Relaxed crystal structures

ScAlN2 (P63mc), relaxed in r2SCAN:
{"group": "P6_3mc", "cell": {"a": 3.174, "c": 10.378}, "sites": [["Sc", "2b", "1/3", "2/3", 0.1097], ["Al", "2a", 0, 0, 0.3463], ["N", "2a", 0, 0, 0.0211], ["N", "2b", "1/3", "2/3", 0.774]]}

Y2Mg3N4 (P63/mmc), relaxed in r2SCAN:
{"group": "P6_3/mmc", "cell": {"a": 3.463, "c": 23.343}, "sites": [["Y", "4f", "1/3", "2/3", 0.0606], ["Mg", "4e", 0, 0, 0.1617], ["Mg", "2d", "1/3", "2/3", 0.75], ["N", "2a", 0, 0, 0], ["N", "4f", "1/3", "2/3", 0.621], ["N", "2b", 0, 0, 0.25]]}

Y2Zn3N4 (P21/m), relaxed in r2SCAN:
{"group": "P2_1/m", "cell": {"a": 6.006, "b": 7.089, "c": 5.49, "beta": 91.07}, "sites": [["Y", "2a", 0, 0, 0], ["Y", "2e", 0.4984, 0.25, 0.0427], ["Zn", "2e", 0.8363, 0.25, 0.5978], ["Zn", "4f", 0.3162, 0.0555, 0.5856], ["N", "2e", 0.8322, 0.25, 0.2373], ["N", "2e", 0.1524, 0.25, 0.7687], ["N", "4f", 0.3494, 0.9784, 0.2424]]}
